Computed properties of MgFe2SiP (I4mm)

MgFe2SiP was built from CaFe2SiP (I4mm; itself a constructed crystal) by replacing Ca by Cd, then replacing Cd by Mg.

Our DFT code relaxed the cell in r2SCAN, with our DFT code's soft PAW datasets, plane waves to 500 eV, Gaussian smearing of 0.1 eV. A copy was also relaxed with PBEsol (our DFT code), the machine-learned potential SevenNet-l3i5 and vdW-DF2 (VASP).

Computing times, on virtual CPUs of a shared AMD EPYC server
Method | k-points | One run
r2SCAN (our DFT code) | 11×11×11 | 57 s on 1 CPU
PBEsol (our DFT code) | 11×11×11 | 44 s on 1 CPU
vdW-DF2 (VASP) | 11×11×11 | not given
r2SCAN+rVV10 (our DFT code) | 11×11×11 | 48 s on 1 CPU
SevenNet-l3i5 | n/a | under 1 s on 1 CPU
PBEsol+DMFT (w2dynamics) | 12×12×12 | not given
One run is the wall time to compute the 5-atom cell from scratch, at fixed geometry with those k-points, plus any analysis of its bands, orbitals and charges, which differs between methods. DMFT's k-points and times are for primitive cells, which can have fewer atoms, and one run covers its bands and all the iterations of its loop.

The properties listed below are for a state with no moment on Fe. The formation energy's elemental references include orthorhombic P. vdW-DF2 is the second nonlocal van der Waals functional, made for molecules. The density of states is a broadened average over interpolated bands, and can be 20% or more from the value at the Fermi level itself.

The crystal is tetragonal (I4mm). Its primitive cell in JSON:
{"lattice_angstrom": [[0.0, -3.8077, 0.0], [-3.8077, 0.0, 0.0], [1.9039, -1.9039, -4.5373]], "species": ["Si", "P", "Mg", "Fe", "Fe"], "fractional": [[0.374, 0.626, 0.252], [0.6301, 0.3699, 0.7397], [0.9941, 0.0059, 0.0118], [0.7455, 0.7545, 0.5089], [0.2455, 0.2545, 0.5089]]}

At 0 K, r2SCAN finds no imaginary vibration at the zone centre.

Property | r2SCAN | PBEsol | SevenNet-l3i5 | vdW-DF2
Formation energy (eV/atom) | −0.273 | −0.542 | −0.501 | −0.303
Volume per atom (Å³) | 13.16 | 13.08 | 13.59 | 14.24
Bulk modulus (GPa) | n/a | 159 | 158 | n/a
Density of states at E_F (states/eV per atom) | 0.71 | 0.75 | n/a | 0.81
Shear modulus (GPa) | n/a | 64 | 47 | n/a
Debye temperature from elasticity (K) | n/a | 509 | 442 | n/a

It has no band gap in r2SCAN, and the states at the Fermi level are mainly Fe d. Dynamical mean-field theory (PBEsol+DMFT in w2dynamics; U = 6.6 eV and J = 0.82 eV on Fe d; a static U of 2 eV on P p) describes the paramagnet at 600 K. Such results depend on U and J, and some true Mott insulators stay metals. The paramagnet is a Fermi liquid. It has a mass enhancement of 1.4 and no large unscreened d moment.